Relaxed surfaces of Ca2Mg7 (R-3m)

Miller indices refer to the conventional cell with roughly a = 6.2 Å, c = 45.0 Å. A slab's termination, or an adsorbate's site, needn't be the most stable one. Unless it was free, the lattice is the bulk crystal's, which may come from another functional.

A (0001) slab (4 Ca and 14 Mg atoms), relaxed in r2SCAN with the first 6 atoms held:
18
Lattice="6.1416 0 0 -3.0708 5.3188 0 0 0 27.4807" pbc="T T F"
Mg -1.525 2.665 12.485
Mg 1.525 2.665 12.485
Mg 0 5.307 12.485
Ca 0 0 14.294
Mg 3.071 1.773 14.98
Ca 0 3.546 15.666
Mg 4.134 0.081 7.49
Mg 1.074 1.698 7.49
Mg 4.004 3.54 7.49
Mg 0 3.546 9.845
Mg 3.071 1.773 9.916
Ca 0 0 10.482
Mg 1.53 0.883 17.512
Mg 4.612 0.883 17.512
Mg 3.071 3.552 17.512
Ca 0 3.546 19.479
Mg 0 0 20.101
Mg 3.071 1.773 20.087

A (0001) slab (4 Ca and 14 Mg atoms), relaxed in r2SCAN with the first 7 atoms held:
18
Lattice="6.1416 0 0 -3.0708 5.3188 0 0 0 27.4977" pbc="T T F"
Mg 0 0 12.502
Ca 3.071 1.773 12.536
Mg 0 3.546 12.505
Mg 0 1.761 14.998
Mg -1.546 4.438 14.998
Mg 1.546 4.438 14.998
Ca 3.071 1.773 16.807
Mg 0 0 7.495
Mg 0 3.546 7.493
Ca 3.071 1.773 8.213
Mg 0 1.776 10.037
Mg -1.533 4.431 10.037
Mg 1.533 4.431 10.037
Mg 0 3.546 17.48
Ca 0 0 18.175
Mg 3.071 0.003 20.006
Mg 1.538 2.658 20.006
Mg 4.603 2.658 20.006

A (10-11) slab (16 Ca and 56 Mg atoms), relaxed in r2SCAN:
72
Lattice="12.2832 0 0 -3.0708 15.0449 0 0 0 25.5835" pbc="T T F"
Mg 0.002 6.807 7.674
Mg 6.14 2.437 8.06
Mg 0.003 2.524 8.077
Ca 2.991 4.567 8.226
Ca 9.296 4.569 8.227
Ca 3.064 0.547 8.319
Ca 9.22 0.56 8.33
Mg -0.004 9.799 8.921
Mg 6.143 9.9 9.145
Mg -1.485 12.488 9.485
Mg 1.484 12.492 9.487
Mg 4.648 12.541 9.487
Mg 7.636 12.537 9.488
Mg 6.145 4.954 9.699
Mg 0.008 0.027 10.019
Mg 6.131 0.033 10.027
Mg 0.001 4.91 9.952
Mg 1.543 7.49 10.227
Mg 4.634 7.457 10.164
Mg 7.655 7.453 10.159
Mg 10.744 7.485 10.232
Mg 9.185 10.085 10.547
Mg 3.101 10.091 10.555
Mg 1.57 2.519 10.803
Mg 10.716 2.516 10.805
Mg 4.584 2.572 10.776
Mg 7.698 2.567 10.776
Mg 3.054 5.147 11.491
Mg 9.229 5.141 11.499
Ca 0.002 14.578 11.954
Ca 6.14 14.571 11.973
Mg 3.069 12.801 12.114
Mg 9.218 12.789 12.116
Ca 0.001 10.29 12.293
Ca 6.144 10.304 12.447
Mg 3.145 7.835 12.794
Mg 9.139 7.837 12.789
Ca 6.139 5.368 13.136
Ca -0.001 5.381 13.291
Mg 3.065 2.882 13.468
Mg 9.215 2.871 13.47
Ca -0.002 1.094 13.629
Ca 6.143 1.101 13.61
Mg 3.054 10.531 14.085
Mg 9.23 10.525 14.092
Mg 4.585 13.105 14.808
Mg 7.699 13.1 14.808
Mg -1.57 13.153 14.781
Mg 1.567 13.156 14.778
Mg 3.098 5.587 15.037
Mg 9.183 5.581 15.028
Mg -1.543 8.182 15.357
Mg 1.539 8.187 15.352
Mg 4.628 8.218 15.424
Mg 7.649 8.215 15.42
Mg 3.063 0.6 15.564
Mg 9.223 0.593 15.557
Mg -0.001 10.762 15.631
Mg 6.139 10.718 15.885
Mg 4.647 3.134 16.096
Mg 7.635 3.131 16.097
Mg 1.485 3.183 16.098
Mg 10.799 3.18 16.097
Mg 6.14 5.772 16.438
Mg 0.003 5.873 16.662
Ca 0.007 0.08 17.264
Ca 6.134 0.066 17.254
Ca 2.987 11.102 17.356
Ca 9.293 11.105 17.357
Mg -0.003 13.148 17.507
Mg 6.144 13.234 17.523
Mg -0.002 8.865 17.909

A (01-12) slab (12 Ca and 42 Mg atoms), relaxed in r2SCAN with the first 22 atoms held:
54
Lattice="6.1416 0 0 0 15.3551 0 0 0 29.8142" pbc="T T F"
Mg 1.525 0.993 11.832
Mg 4.617 0.993 11.832
Ca 0 13.05 11.954
Mg 3.071 8.452 12.685
Mg 1.535 5.835 12.975
Mg 4.606 5.835 12.975
Mg 0 3.218 13.265
Ca 3.071 13.975 13.996
Mg 1.546 10.677 14.118
Mg 4.596 10.677 14.118
Mg 0 0.383 14.402
Mg 0 8.046 14.411
Ca 3.071 2.776 14.982
Mg 0 5.221 15.563
Mg 0 12.899 15.563
Ca 3.071 7.666 16.143
Mg 0 2.396 16.714
Mg 0 10.059 16.723
Mg 1.546 15.12 17.007
Mg 4.596 15.12 17.007
Ca 3.071 11.822 17.129
Mg 0 7.224 17.86
Mg 0 9.526 7.72
Mg 1.478 6.848 7.891
Mg 4.663 6.848 7.891
Mg 3.071 4.291 8.198
Mg 1.489 11.917 8.943
Mg 4.653 11.917 8.943
Ca 0 15.225 8.851
Mg 3.071 9.255 9.098
Mg 3.071 1.592 9.225
Ca 0 4.063 9.919
Mg 3.071 14.127 10.345
Mg 3.071 6.443 10.414
Ca 0 8.822 10.995
Mg 3.071 11.253 11.502
Mg 3.071 3.613 11.56
Mg 1.52 4.588 18.201
Mg 4.621 4.588 18.201
Mg 3.071 2.001 18.468
Ca 0 12.72 19.227
Mg 1.515 9.44 19.343
Mg 4.626 9.44 19.343
Mg 3.071 6.821 19.488
Mg 3.071 14.481 19.541
Ca 0 1.488 20.055
Mg 3.071 4.11 20.858
Mg 3.071 11.615 20.859
Ca 0 6.518 21.105
Mg 3.071 1.254 21.715
Mg 3.071 8.624 21.932
Mg 1.495 13.964 22.111
Mg 4.646 13.964 22.111
Ca 0 10.564 22.304

A (11-29) slab (16 Ca and 56 Mg atoms), relaxed in r2SCAN with the first 33 atoms held:
72
Lattice="10.6376 0 0 -1.7729 17.552 0 0 0 25.4729" pbc="T T F"
Ca 1.773 4.074 11.068
Mg 4.438 1.734 11.417
Mg 9.757 1.723 11.435
Mg 8.865 4.658 11.428
Mg 2.653 7.582 11.44
Mg 7.972 7.593 11.422
Ca 0 10.489 11.416
Mg 3.546 10.515 11.432
Mg 7.092 10.518 11.434
Mg 2.659 13.434 11.428
Mg 7.978 13.434 11.428
Mg 1.773 16.353 11.424
Ca 5.319 16.379 11.44
Mg 8.865 16.35 11.423
Ca 5.319 5.242 11.788
Mg 1.761 0.923 12.733
Mg 0.012 6.781 12.738
Mg 5.319 12.628 12.735
Ca 7.092 2.462 13.682
Mg 4.438 0.111 14.049
Mg 9.757 0.122 14.031
Mg 3.546 3.046 14.042
Mg 2.653 5.981 14.036
Mg 1.773 8.906 14.048
Ca 5.319 8.877 14.03
Mg 8.865 8.903 14.046
Mg 2.659 11.822 14.042
Mg 7.978 11.822 14.042
Mg 3.546 14.739 14.037
Mg 7.092 14.741 14.038
Mg 7.972 5.97 14.053
Ca 0 14.767 14.054
Ca 0 3.63 14.402
Mg 0.007 9.932 7.742
Ca 7.062 5.726 8.536
Mg 2.728 9.205 8.733
Mg 4.341 3.312 8.828
Mg 9.883 3.343 8.815
Mg 7.982 9.187 8.771
Mg 1.796 12.115 8.833
Mg 8.854 12.127 8.826
Mg 5.413 0.369 8.855
Mg 8.783 0.368 8.877
Mg 3.559 6.221 8.875
Mg 2.955 14.998 8.867
Mg 7.702 15.002 8.86
Ca 1.778 0.581 9.124
Ca 5.328 12.225 9.11
Ca 0.051 6.85 9.179
Mg 0.004 14.293 10.046
Mg 7.078 2.572 10.089
Mg 5.345 8.417 10.075
Mg -0.004 11.038 15.291
Mg 5.329 5.163 15.387
Mg 5.292 16.842 15.387
Ca 1.723 0.868 16.282
Ca -0.003 7.152 16.359
Ca 5.311 12.938 16.352
Mg 8.846 1.491 16.582
Mg 8.065 4.395 16.636
Mg 3.554 7.346 16.625
Mg 7.067 7.351 16.639
Mg 1.729 13.18 16.626
Mg 8.903 13.191 16.621
Mg 2.527 4.364 16.651
Mg 2.583 10.231 16.713
Mg 8.025 10.242 16.701
Mg 2.656 16.085 16.695
Mg 7.917 16.064 16.727
Ca 5.344 1.989 16.926
Mg 5.304 9.655 17.612
Mg -0.003 15.383 17.767
